Relaxed surfaces of Hf2Pt2SnGe (Pmn21)

Miller indices refer to the conventional cell with roughly a = 4.1 Å, b = 6.8 Å, c = 7.7 Å. A slab's termination, or an adsorbate's site, needn't be the most stable one. Unless it was free, the lattice is the bulk crystal's, which may come from another functional.

A (010) slab (4 Ge, 8 Hf, 8 Pt and 4 Sn atoms), relaxed in r2SCAN+rVV10 with the first 9 atoms held:
24
Lattice="4.0613 0 0 0 7.7657 0 0 0 27.9705" pbc="T T F"
Pt 0 4.398 11.794
Sn 2.031 2.979 12.723
Sn 0 6.862 12.708
Pt 2.031 0.515 13.638
Hf 2.031 5.356 14.333
Hf 0 2.4 14.714
Pt 0 7.25 15.478
Ge 0 4.797 16.093
Ge 2.031 0.915 16.171
Hf 0 1.718 7.62
Hf 2.031 5.637 7.659
Pt 2.031 3.089 8.413
Pt 0 7.005 8.524
Ge 0 4.38 9.339
Ge 2.031 0.647 9.376
Hf 2.031 5.961 10.735
Hf 0 1.553 10.983
Pt 2.031 3.346 16.775
Hf 2.031 6.244 17.664
Hf 0 1.528 18.027
Pt 0 4.43 18.546
Pt 2.031 0.448 19.545
Sn 2.031 3.168 19.77
Sn 0 6.575 20.135

A (120) slab (10 Ge, 20 Hf, 20 Pt and 10 Sn atoms), relaxed in r2SCAN+rVV10 with the first 20 atoms held:
60
Lattice="7.7657 0 0 0 10.6144 0 0 0 26.7534" pbc="T T F"
Hf 1.483 6.857 11.194
Hf 2.41 1.422 11.346
Sn 0.904 4.021 11.41
Ge 2.968 9.349 11.386
Sn 4.787 5.566 12.729
Ge 6.851 0.238 12.753
Hf 6.293 8.165 12.793
Hf 5.366 2.73 12.945
Pt 4.399 10.457 13.223
Pt 3.367 7.718 13.325
Pt 7.25 4.977 13.428
Pt 0.516 2.238 13.53
Hf 1.483 9.964 13.809
Ge 2.968 1.842 14
Hf 2.41 4.529 13.961
Sn 0.904 7.129 14.025
Sn 4.787 8.673 15.343
Hf 6.293 0.659 15.407
Ge 6.851 3.346 15.368
Hf 5.366 5.838 15.559
Sn 4.881 10.008 7.182
Ge 6.907 4.766 7.456
Sn 1.071 0.94 7.944
Hf 6.282 2.132 7.882
Hf 5.419 7.243 7.918
Pt 4.481 4.353 8.184
Ge 2.916 6.318 8.32
Pt 7.283 9.457 8.348
Pt 3.557 1.35 8.44
Pt 0.496 6.658 8.545
Hf 1.567 3.8 8.597
Hf 2.423 9.013 8.75
Hf 6.28 5.152 10.227
Ge 6.853 7.86 10.238
Sn 4.801 2.603 10.279
Hf 5.389 10.286 10.274
Pt 7.385 1.83 10.413
Pt 4.357 7.367 10.526
Pt 3.291 4.762 10.72
Pt 0.582 9.861 10.965
Pt 4.465 2.834 15.788
Pt 7.173 7.932 16.034
Pt 0.474 5.328 16.227
Pt 3.503 0.25 16.341
Hf 1.506 2.408 16.479
Ge 2.97 4.835 16.515
Hf 2.397 7.543 16.526
Sn 0.919 10.092 16.474
Hf 6.306 3.681 18.003
Pt 4.379 6.037 18.209
Hf 5.45 8.895 18.157
Pt 7.44 0.73 18.314
Pt 3.4 3.238 18.406
Ge 6.799 6.377 18.434
Pt 0.599 8.341 18.569
Sn 4.954 1.141 18.81
Hf 1.536 5.451 18.835
Hf 2.399 10.563 18.872
Ge 3.024 7.929 19.298
Sn 0.998 2.687 19.572

A (011) slab (6 Ge, 12 Hf, 12 Pt and 6 Sn atoms), relaxed in r2SCAN+rVV10 with the first 12 atoms held:
36
Lattice="4.0613 0 0 0 10.3438 0 0 0 29.061" pbc="T T F"
Ge 0 2.259 12.63
Hf 2.031 4.337 12.743
Hf 0 9.892 13.178
Pt 2.031 7.766 13.615
Sn 0 6.087 13.855
Pt 2.031 1.643 14.095
Pt 0 3.634 14.796
Ge 2.031 9.74 15.254
Pt 0 8.208 15.678
Hf 2.031 6.03 16.069
Hf 0 0.978 16.206
Sn 2.031 3.182 16.431
Sn 0 1.901 7.765
Ge 0 8.248 7.781
Hf 2.031 10.087 8.065
Hf 0 5.322 8.285
Pt 2.031 3.383 8.564
Pt 2.031 7.287 8.885
Pt 0 10.08 9.887
Ge 2.031 5.22 10.24
Pt 0 3.693 10.585
Hf 2.031 1.636 10.76
Hf 0 6.86 11.07
Sn 2.031 8.99 11.222
Ge 0 6.722 17.748
Hf 2.031 8.767 17.915
Hf 0 3.995 18.371
Pt 2.031 1.855 18.655
Sn 0 0.155 19.001
Pt 2.031 6.097 19.275
Pt 0 8.017 19.925
Pt 0 2.238 20.745
Ge 2.031 3.74 20.658
Hf 2.031 0.464 21.14
Hf 0 5.56 21.132
Sn 2.031 7.853 21.863

A (001) slab (8 Ge, 16 Hf, 16 Pt and 8 Sn atoms), relaxed in r2SCAN+rVV10 with the first 20 atoms held:
48
Lattice="7.9488 0 0 3.7987 6.9824 0 0 0 30.5313" pbc="T T F"
Pt 5.312 3.157 12.414
Pt 11.185 6.648 12.414
Sn 2.93 1.742 12.802
Sn 8.804 5.233 12.802
Hf 8.131 2.47 13.381
Hf 6.056 5.962 13.381
Hf 5.364 0.826 14.308
Hf 3.289 4.317 14.308
Ge 5.84 3.471 14.867
Ge 11.714 6.962 14.867
Pt 2.145 1.275 15.266
Pt 8.018 4.766 15.266
Pt 7.473 2.08 16.297
Pt 5.398 5.571 16.297
Sn 3.981 0.004 16.685
Sn 1.906 3.495 16.685
Hf 4.654 2.766 17.264
Hf 10.528 6.258 17.264
Hf 1.547 0.919 18.191
Hf 7.421 4.411 18.191
Pt 1.339 0.796 7.961
Sn 9.203 3.407 8.273
Sn 7.391 6.456 8.273
Pt 6.839 1.841 8.905
Pt 4.886 5.128 8.905
Hf 4.101 2.437 9.466
Hf 10.04 5.968 9.535
Hf 1.139 0.677 10.448
Hf 6.934 4.121 10.394
Pt 9.607 3.345 11.039
Pt 7.529 6.84 11.039
Ge 5.98 1.21 11.136
Ge 3.921 4.675 11.136
Ge 6.807 1.775 18.716
Ge 4.812 5.131 18.716
Pt 4.115 0.73 19.317
Pt 2.608 3.266 19.317
Pt 11.528 6.852 19.988
Sn 9.228 5.485 20.112
Pt 5.302 3.151 20.204
Hf 8.16 2.784 21
Hf 6.345 5.838 21
Hf 5.722 0.908 21.855
Sn 2.877 1.71 21.882
Hf 3.532 4.593 21.855
Ge 0.466 0.277 22.393
Pt 8.31 4.939 22.565
Ge 6.025 3.581 22.709
